Relaxed structures from a DFT study of Pb on Rh's site at the top of the slip by 1/6[11-2] on (111) in Rh (Fm-3m)

They can include metastable forms and reference structures, such as a clean host or a free molecule. Learned potentials proposed many of the starting structures, and made any amorphous part.

A guest at one site (PbRh119), relaxed in r2SCAN with the slip held:
120
Lattice="8.0634 -4.6554 0 0 9.3109 0 -0.5913 1.2104 22.0072" pbc="T T T"
Rh 5.377 -1.553 1.061
Rh 1.344 0.776 1.06
Rh 4.031 0.776 1.062
Rh 6.72 0.775 1.061
Rh -0.001 3.104 1.063
Rh 2.688 3.104 1.062
Rh 5.377 3.104 1.063
Rh 1.344 5.433 1.061
Rh 4.031 5.432 1.06
Rh 6.72 5.431 1.06
Rh -0.001 7.759 1.058
Rh 2.688 7.759 1.063
Rh 4.031 -0.777 3.248
Rh 0 1.553 3.247
Rh 5.376 1.553 3.247
Rh 1.344 3.879 3.249
Rh 4.033 3.88 3.247
Rh 1.345 8.533 3.247
Rh 6.718 -0.775 3.256
Rh 2.688 1.552 3.253
Rh 6.72 3.879 3.253
Rh 0 6.207 3.251
Rh 2.688 6.207 3.255
Rh 5.376 6.207 3.251
Rh 6.722 -2.332 5.447
Rh 2.688 -0.001 5.44
Rh 5.388 -0.005 5.427
Rh 1.343 2.328 5.441
Rh 4.034 2.328 5.439
Rh 6.718 2.322 5.444
Rh 0.005 4.653 5.446
Rh 2.69 4.67 5.426
Rh 5.371 4.656 5.443
Rh 1.342 6.987 5.446
Rh 4.032 6.989 5.445
Rh -0.016 9.302 5.419
Rh 5.382 -1.553 7.635
Rh 1.313 0.759 7.58
Rh 4.059 0.759 7.594
Rh 6.725 0.772 7.633
Rh 0.004 3.103 7.643
Rh 2.686 3.137 7.592
Rh 5.371 3.101 7.64
Rh 1.347 5.437 7.634
Rh 4.032 5.438 7.632
Rh 6.714 5.427 7.631
Rh -0.007 7.756 7.631
Rh 2.689 7.764 7.643
Rh 4.053 -0.837 9.84
Rh 6.709 -0.772 9.833
Rh -0.06 1.557 9.826
Rh 5.441 1.56 9.835
Rh 1.302 3.928 9.836
Rh 4.072 3.933 9.834
Rh 6.725 3.882 9.823
Rh 0.002 6.207 9.828
Rh 2.687 6.197 9.831
Rh 5.377 6.211 9.827
Rh 1.318 8.48 9.829
Pb 2.691 1.553 9.878
Rh 4.786 -1.902 12.129
Rh 7.469 -1.886 12.123
Rh 0.745 0.431 12.12
Rh 6.13 0.436 12.125
Rh 4.782 2.761 12.133
Rh 7.471 2.762 12.115
Rh 0.746 5.096 12.128
Rh 3.442 5.091 12.123
Rh 6.128 5.089 12.115
Rh 2.1 7.413 12.123
Rh 3.472 0.394 12.2
Rh 2.078 2.809 12.197
Rh 7.473 -3.444 14.304
Rh 3.439 -1.132 14.334
Rh 6.125 -1.119 14.309
Rh 2.095 1.21 14.315
Rh 4.792 1.214 14.325
Rh 7.47 1.214 14.309
Rh 0.74 3.544 14.334
Rh 3.447 3.541 14.325
Rh 6.132 3.541 14.308
Rh 2.093 5.864 14.308
Rh 4.786 5.863 14.309
Rh 0.755 8.195 14.304
Rh 6.129 -2.671 16.497
Rh 2.094 -0.342 16.502
Rh 4.787 -0.342 16.502
Rh 7.471 -0.34 16.497
Rh 0.751 1.985 16.502
Rh 3.44 1.986 16.501
Rh 6.13 1.989 16.503
Rh 2.097 4.316 16.503
Rh 4.787 4.315 16.503
Rh 7.47 4.314 16.494
Rh 0.752 6.643 16.497
Rh 3.44 6.64 16.497
Rh 4.784 -1.894 18.689
Rh 7.47 -1.892 18.689
Rh 0.752 0.434 18.688
Rh 3.44 0.434 18.691
Rh 6.129 0.435 18.691
Rh 2.097 2.762 18.69
Rh 4.784 2.763 18.69
Rh 7.473 2.763 18.689
Rh 0.752 5.09 18.689
Rh 3.441 5.09 18.691
Rh 6.129 5.09 18.691
Rh 2.096 7.417 18.691
Rh 7.472 -3.445 20.879
Rh 3.44 -1.117 20.88
Rh 6.129 -1.117 20.879
Rh 2.096 1.211 20.879
Rh 4.784 1.211 20.881
Rh 7.472 1.211 20.88
Rh 0.754 3.539 20.878
Rh 3.44 3.536 20.88
Rh 6.128 3.538 20.88
Rh 2.096 5.866 20.879
Rh 4.784 5.866 20.88
Rh 0.753 8.193 20.88

A guest at one site (PbRh119), relaxed in r2SCAN with the slip held:
120
Lattice="8.0634 -4.6554 0 0 9.3109 0 -0.5913 1.2104 22.0072" pbc="T T T"
Rh 5.374 -1.551 1.061
Rh 1.343 0.776 1.055
Rh 4.032 0.777 1.053
Rh 6.72 0.776 1.058
Rh 0 3.104 1.053
Rh 2.689 3.104 1.053
Rh 5.377 3.104 1.062
Rh 1.344 5.431 1.061
Rh 4.032 5.432 1.057
Rh 6.719 5.432 1.052
Rh 0 7.758 1.051
Rh 2.687 7.757 1.052
Rh 4.043 -0.782 3.231
Rh -0.002 1.553 3.242
Rh 2.689 1.552 3.243
Rh 1.345 3.894 3.231
Rh 6.707 3.872 3.229
Rh 1.344 8.534 3.241
Rh 6.725 -0.777 3.251
Rh 5.372 1.548 3.252
Rh 4.027 3.878 3.252
Rh -0.001 6.211 3.251
Rh 2.69 6.211 3.251
Rh 5.378 6.205 3.251
Rh 2.716 -0.017 5.396
Rh 5.382 -0.006 5.443
Rh 6.713 2.323 5.442
Rh 1.344 2.364 5.395
Rh 0.001 4.662 5.444
Rh 2.687 4.664 5.442
Rh 5.369 4.652 5.441
Rh 4.039 6.982 5.445
Rh -0.032 9.291 5.391
Rh 6.725 -2.33 5.452
Rh 4.027 2.324 5.453
Rh 1.345 6.988 5.452
Rh 5.375 -1.55 7.648
Rh 6.72 0.775 7.643
Rh 5.376 3.104 7.641
Rh -0.027 3.153 7.65
Rh 2.717 3.154 7.649
Rh 1.345 5.43 7.648
Rh 4.03 5.433 7.644
Rh 6.659 5.431 7.641
Rh -0.03 7.707 7.643
Pb 1.345 0.776 7.675
Rh 4.09 0.775 7.652
Rh 2.717 7.711 7.653
Rh 4.023 -0.768 9.841
Rh 6.712 -0.776 9.846
Rh 5.393 1.558 9.836
Rh 1.347 3.869 9.84
Rh 4.046 3.892 9.836
Rh 6.721 3.881 9.823
Rh -0.004 6.192 9.835
Rh 2.684 6.201 9.848
Rh 5.362 6.212 9.835
Rh -0.044 1.563 9.918
Rh 2.746 1.587 9.916
Rh 1.331 8.488 9.921
Rh 4.787 -1.891 12.121
Rh 0.761 0.441 12.145
Rh 3.438 0.422 12.143
Rh 6.123 0.441 12.121
Rh 2.084 2.766 12.144
Rh 4.775 2.758 12.118
Rh 7.476 2.763 12.11
Rh 0.754 5.091 12.122
Rh 3.443 5.081 12.122
Rh 6.131 5.093 12.109
Rh 7.467 -1.877 12.152
Rh 2.109 7.404 12.153
Rh 7.47 -3.447 14.311
Rh 3.443 -1.121 14.317
Rh 6.126 -1.114 14.307
Rh 2.097 1.21 14.315
Rh 4.785 1.211 14.307
Rh 7.472 1.212 14.3
Rh 0.751 3.542 14.316
Rh 3.442 3.539 14.307
Rh 6.129 3.539 14.298
Rh 2.098 5.864 14.308
Rh 4.786 5.865 14.3
Rh 0.75 8.191 14.31
Rh 6.127 -2.669 16.493
Rh 2.097 -0.343 16.496
Rh 4.785 -0.34 16.497
Rh 7.471 -0.339 16.494
Rh 0.753 1.986 16.496
Rh 3.442 1.988 16.494
Rh 6.129 1.987 16.49
Rh 2.097 4.313 16.496
Rh 4.785 4.314 16.492
Rh 7.47 4.313 16.491
Rh 0.752 6.641 16.495
Rh 3.441 6.64 16.495
Rh 4.785 -1.893 18.685
Rh 7.472 -1.893 18.683
Rh 0.751 0.435 18.682
Rh 3.44 0.435 18.686
Rh 6.129 0.435 18.686
Rh 2.096 2.761 18.684
Rh 4.784 2.763 18.685
Rh 7.472 2.762 18.684
Rh 0.753 5.091 18.685
Rh 3.442 5.09 18.686
Rh 6.127 5.09 18.683
Rh 2.096 7.417 18.685
Rh 7.472 -3.445 20.872
Rh 3.442 -1.118 20.874
Rh 6.127 -1.117 20.875
Rh 2.095 1.211 20.873
Rh 4.786 1.21 20.874
Rh 7.473 1.211 20.874
Rh 0.753 3.538 20.873
Rh 3.441 3.538 20.876
Rh 6.127 3.538 20.873
Rh 2.096 5.867 20.874
Rh 4.784 5.865 20.874
Rh 0.752 8.193 20.875

A guest at one site (PbRh119), relaxed in r2SCAN with the slip held:
120
Lattice="8.0634 -4.6554 0 0 9.3109 0 -0.5913 1.2104 22.0072" pbc="T T T"
Rh 1.344 0.774 1.045
Rh 4.043 0.769 1.035
Rh -0.002 3.105 1.045
Rh 2.689 3.104 1.046
Rh 1.344 5.447 1.035
Rh 6.707 5.424 1.035
Rh 5.378 -1.556 1.057
Rh 6.725 0.775 1.058
Rh 5.373 3.099 1.057
Rh 4.027 5.431 1.057
Rh -0.002 7.764 1.057
Rh 2.69 7.764 1.058
Rh -0.034 1.532 3.193
Rh 2.72 1.533 3.195
Rh 1.344 3.919 3.193
Rh 5.369 6.202 3.249
Rh 4.04 -0.779 3.251
Rh 6.724 -0.779 3.256
Rh 5.382 1.547 3.251
Rh 4.028 3.877 3.257
Rh 6.712 3.876 3.25
Rh 0.001 6.216 3.25
Rh 2.687 6.215 3.251
Rh 1.344 8.539 3.257
Rh 6.661 -2.326 5.457
Rh 2.719 -0.051 5.458
Rh 5.376 0 5.458
Pb 1.341 2.326 5.455
Rh 4.09 2.329 5.46
Rh 6.72 2.328 5.458
Rh -0.03 4.707 5.455
Rh 2.718 4.706 5.458
Rh 5.375 4.655 5.457
Rh 1.344 6.983 5.458
Rh 4.032 6.982 5.457
Rh -0.029 9.259 5.457
Rh 5.368 -1.545 7.659
Rh 1.344 0.739 7.72
Rh 4.027 0.778 7.655
Rh 6.712 0.778 7.661
Rh -0.03 3.121 7.719
Rh 2.72 3.123 7.718
Rh 5.382 3.108 7.66
Rh 1.344 5.427 7.654
Rh 4.039 5.435 7.66
Rh 6.724 5.434 7.653
Rh 0.001 7.75 7.659
Rh 2.686 7.751 7.662
Rh 4.026 -0.776 9.84
Rh 5.374 1.557 9.844
Rh 6.725 3.88 9.838
Rh -0.004 6.202 9.84
Rh 2.692 6.203 9.844
Rh 5.378 6.211 9.837
Rh 6.709 -0.766 9.869
Rh -0.009 1.547 9.859
Rh 2.691 1.549 9.856
Rh 1.343 3.882 9.856
Rh 4.043 3.887 9.867
Rh 1.349 8.52 9.869
Rh 4.786 -1.894 12.117
Rh 7.473 -1.892 12.131
Rh 0.754 0.434 12.131
Rh 3.442 0.433 12.126
Rh 6.126 0.435 12.122
Rh 2.095 2.762 12.126
Rh 4.785 2.762 12.127
Rh 7.471 2.763 12.118
Rh 0.753 5.092 12.127
Rh 3.44 5.091 12.128
Rh 6.128 5.09 12.115
Rh 2.095 7.416 12.122
Rh 7.47 -3.446 14.302
Rh 3.44 -1.118 14.299
Rh 6.127 -1.117 14.303
Rh 2.098 1.21 14.304
Rh 4.785 1.211 14.304
Rh 7.471 1.21 14.299
Rh 0.754 3.538 14.303
Rh 3.441 3.539 14.302
Rh 6.129 3.539 14.3
Rh 2.097 5.866 14.303
Rh 4.785 5.867 14.301
Rh 0.753 8.193 14.304
Rh 6.128 -2.669 16.488
Rh 2.097 -0.342 16.489
Rh 4.785 -0.342 16.49
Rh 7.473 -0.341 16.487
Rh 0.752 1.987 16.487
Rh 3.44 1.987 16.49
Rh 6.129 1.986 16.488
Rh 2.096 4.314 16.488
Rh 4.784 4.314 16.489
Rh 7.472 4.314 16.489
Rh 0.752 6.643 16.489
Rh 3.44 6.642 16.488
Rh 4.783 -1.894 18.678
Rh 7.472 -1.894 18.677
Rh 0.753 0.434 18.68
Rh 3.442 0.434 18.679
Rh 6.127 0.435 18.679
Rh 2.096 2.762 18.677
Rh 4.786 2.762 18.679
Rh 7.473 2.764 18.679
Rh 0.753 5.09 18.678
Rh 3.441 5.09 18.68
Rh 6.126 5.089 18.678
Rh 2.096 7.419 18.678
Rh 7.472 -3.446 20.863
Rh 3.44 -1.118 20.871
Rh 6.128 -1.117 20.865
Rh 2.097 1.21 20.864
Rh 4.784 1.211 20.874
Rh 7.472 1.211 20.864
Rh 0.753 3.539 20.868
Rh 3.441 3.539 20.865
Rh 6.128 3.538 20.871
Rh 2.097 5.866 20.864
Rh 4.785 5.866 20.874
Rh 0.753 8.194 20.873

A guest at one site (PbRh119), relaxed in r2SCAN with the slip held:
120
Lattice="8.0634 -4.6554 0 0 9.3109 0 -0.5913 1.2104 22.0072" pbc="T T T"
Rh 1.311 0.756 0.999
Rh 4.063 0.757 0.999
Rh 2.688 3.143 0.999
Rh 5.384 -1.554 1.055
Rh 6.727 0.77 1.056
Rh 0.005 3.101 1.061
Rh 5.371 3.101 1.062
Rh 1.345 5.44 1.055
Rh 4.03 5.439 1.055
Rh 6.712 5.427 1.055
Rh -0.008 7.756 1.055
Rh 2.688 7.764 1.062
Rh 4.061 -0.827 3.263
Rh 6.719 -0.776 3.262
Rh -0.061 1.551 3.26
Pb 2.688 1.553 3.261
Rh 5.437 1.552 3.263
Rh 1.313 3.931 3.261
Rh 4.063 3.932 3.262
Rh 6.72 3.879 3.262
Rh 0 6.207 3.262
Rh 2.688 6.207 3.262
Rh 5.375 6.207 3.262
Rh 1.313 8.483 3.261
Rh 6.714 -2.323 5.469
Rh 2.688 -0.039 5.526
Rh 5.371 0.003 5.464
Rh 1.313 2.347 5.525
Rh 4.063 2.346 5.527
Rh 6.726 2.333 5.47
Rh -0.009 4.659 5.468
Rh 2.688 4.65 5.462
Rh 5.383 4.658 5.47
Rh 1.345 6.977 5.469
Rh 4.031 6.975 5.469
Rh 0.004 9.314 5.463
Rh 5.37 -1.551 7.659
Rh 1.344 0.776 7.671
Rh 4.033 0.774 7.671
Rh 6.716 0.78 7.659
Rh -0.014 3.111 7.681
Rh 2.687 3.106 7.671
Rh 5.391 3.113 7.683
Rh 1.341 5.427 7.658
Rh 4.033 5.426 7.659
Rh 6.723 5.436 7.659
Rh 2.687 7.742 7.682
Rh 0.005 7.76 7.659
Rh 4.032 -0.777 9.847
Rh 6.718 -0.776 9.839
Rh -0.001 1.55 9.848
Rh 2.689 1.552 9.844
Rh 5.377 1.552 9.848
Rh 1.343 3.88 9.847
Rh 4.033 3.881 9.849
Rh 6.721 3.882 9.837
Rh 0.001 6.207 9.841
Rh 2.686 6.205 9.839
Rh 5.376 6.208 9.841
Rh 1.342 8.535 9.849
Rh 4.785 -1.894 12.118
Rh 7.471 -1.892 12.119
Rh 0.751 0.434 12.12
Rh 3.44 0.434 12.119
Rh 6.129 0.434 12.118
Rh 2.096 2.761 12.118
Rh 4.785 2.763 12.119
Rh 7.472 2.762 12.115
Rh 0.752 5.092 12.118
Rh 3.441 5.091 12.118
Rh 6.128 5.089 12.117
Rh 2.098 7.417 12.121
Rh 7.471 -3.445 14.296
Rh 3.44 -1.118 14.298
Rh 6.129 -1.117 14.298
Rh 2.096 1.211 14.295
Rh 4.784 1.21 14.297
Rh 7.472 1.211 14.297
Rh 0.754 3.538 14.295
Rh 3.439 3.538 14.295
Rh 6.128 3.538 14.296
Rh 2.097 5.866 14.296
Rh 4.785 5.866 14.297
Rh 0.753 8.193 14.297
Rh 6.128 -2.67 16.483
Rh 2.096 -0.342 16.484
Rh 4.786 -0.342 16.483
Rh 7.471 -0.341 16.484
Rh 0.753 1.986 16.482
Rh 3.44 1.986 16.481
Rh 6.129 1.986 16.483
Rh 2.097 4.314 16.482
Rh 4.785 4.314 16.484
Rh 7.471 4.314 16.482
Rh 0.753 6.643 16.483
Rh 3.44 6.643 16.482
Rh 4.784 -1.893 18.676
Rh 7.471 -1.893 18.67
Rh 0.752 0.433 18.669
Rh 3.44 0.433 18.669
Rh 6.129 0.435 18.678
Rh 2.096 2.763 18.672
Rh 4.785 2.763 18.669
Rh 7.472 2.762 18.676
Rh 0.752 5.09 18.669
Rh 3.441 5.091 18.669
Rh 6.128 5.09 18.678
Rh 2.097 7.418 18.678
Rh 7.459 -3.453 20.847
Rh 4.797 1.204 20.847
Rh 2.097 5.881 20.847
Rh 3.443 -1.112 20.87
Rh 6.131 -1.122 20.869
Rh 2.097 1.209 20.857
Rh 7.477 1.21 20.87
Rh 0.751 3.539 20.858
Rh 3.442 3.539 20.858
Rh 6.125 3.534 20.87
Rh 4.779 5.865 20.869
Rh 0.75 8.199 20.87

A guest at one site (PbRh119), relaxed in r2SCAN with the slip held:
120
Lattice="8.0634 -4.6554 0 0 9.3109 0 -0.5913 1.2104 22.0072" pbc="T T T"
Rh 5.376 -1.551 1.067
Rh 8.033 -1.5 1.066
Pb 1.344 0.775 1.067
Rh 4.092 0.776 1.068
Rh 6.72 0.776 1.066
Rh 5.376 3.104 1.067
Rh 8.033 3.052 1.067
Rh 2.718 3.155 1.067
Rh 1.344 5.432 1.066
Rh 4.031 5.431 1.066
Rh 6.659 5.432 1.066
Rh 2.718 7.707 1.069
Rh 4.027 -0.773 3.268
Rh 6.711 -0.773 3.273
Rh -0.031 1.571 3.329
Rh 2.722 1.572 3.33
Rh 5.383 1.556 3.274
Rh 1.343 3.875 3.266
Rh 4.039 3.882 3.274
Rh 6.724 3.882 3.268
Rh 0.001 6.2 3.273
Rh 2.687 6.198 3.274
Rh 5.369 6.213 3.273
Rh 1.344 8.496 3.33
Rh 6.707 -2.321 5.489
Rh 2.69 -0.001 5.479
Rh 5.373 0.004 5.468
Rh 1.344 2.329 5.479
Rh 4.044 2.335 5.49
Rh 6.725 2.328 5.468
Rh -0.002 4.651 5.467
Rh 2.69 4.651 5.468
Rh 5.379 4.66 5.467
Rh 1.344 6.968 5.489
Rh 4.026 6.984 5.468
Rh -0.002 9.311 5.48
Rh 5.376 -1.552 7.655
Rh 1.345 0.776 7.66
Rh 4.033 0.775 7.665
Rh 6.72 0.776 7.659
Rh 0 3.105 7.663
Rh 2.689 3.105 7.665
Rh 5.375 3.103 7.656
Rh 1.344 5.431 7.656
Rh 4.031 5.431 7.658
Rh 6.719 5.431 7.664
Rh -0.002 7.758 7.664
Rh 2.689 7.759 7.664
Rh 4.031 -0.778 9.838
Rh 6.718 -0.775 9.838
Rh 0.002 1.552 9.839
Rh 2.689 1.552 9.839
Rh 5.376 1.553 9.839
Rh 1.342 3.879 9.837
Rh 4.033 3.88 9.84
Rh 6.72 3.881 9.838
Rh 0.001 6.205 9.84
Rh 2.688 6.206 9.839
Rh 5.375 6.208 9.838
Rh 1.344 8.535 9.838
Rh 4.785 -1.893 12.113
Rh 7.472 -1.894 12.111
Rh 0.751 0.435 12.11
Rh 3.44 0.436 12.115
Rh 6.129 0.434 12.112
Rh 2.097 2.761 12.113
Rh 4.784 2.762 12.114
Rh 7.472 2.762 12.113
Rh 0.753 5.09 12.113
Rh 3.44 5.09 12.112
Rh 6.128 5.09 12.112
Rh 2.097 7.419 12.113
Rh 7.472 -3.446 14.289
Rh 3.441 -1.118 14.291
Rh 6.127 -1.117 14.292
Rh 2.096 1.211 14.29
Rh 4.786 1.21 14.291
Rh 7.473 1.211 14.291
Rh 0.753 3.538 14.289
Rh 3.442 3.539 14.293
Rh 6.127 3.538 14.29
Rh 2.096 5.867 14.29
Rh 4.783 5.865 14.291
Rh 0.753 8.193 14.292
Rh 6.128 -2.669 16.473
Rh 2.096 -0.342 16.474
Rh 4.785 -0.341 16.482
Rh 7.472 -0.341 16.473
Rh 0.752 1.987 16.477
Rh 3.441 1.987 16.474
Rh 6.128 1.986 16.48
Rh 2.097 4.315 16.473
Rh 4.784 4.314 16.483
Rh 7.472 4.313 16.473
Rh 0.753 6.642 16.482
Rh 3.44 6.642 16.48
Rh 4.788 -1.897 18.674
Rh 7.47 -1.893 18.663
Rh 0.753 0.433 18.662
Rh 3.453 0.427 18.652
Rh 6.134 0.434 18.674
Rh 2.098 2.762 18.662
Rh 4.781 2.758 18.675
Rh 7.47 2.767 18.674
Rh 0.752 5.106 18.652
Rh 3.435 5.089 18.674
Rh 6.115 5.082 18.651
Rh 2.099 7.423 18.675
Rh 7.44 -3.464 20.812
Rh 2.128 1.193 20.812
Rh 0.753 3.577 20.811
Rh 3.449 -1.121 20.868
Rh 6.133 -1.12 20.874
Rh 4.791 1.205 20.868
Rh 7.473 1.218 20.867
Rh 3.436 3.535 20.875
Rh 6.12 3.535 20.867
Rh 2.096 5.873 20.868
Rh 4.777 5.861 20.867
Rh 0.753 8.198 20.875
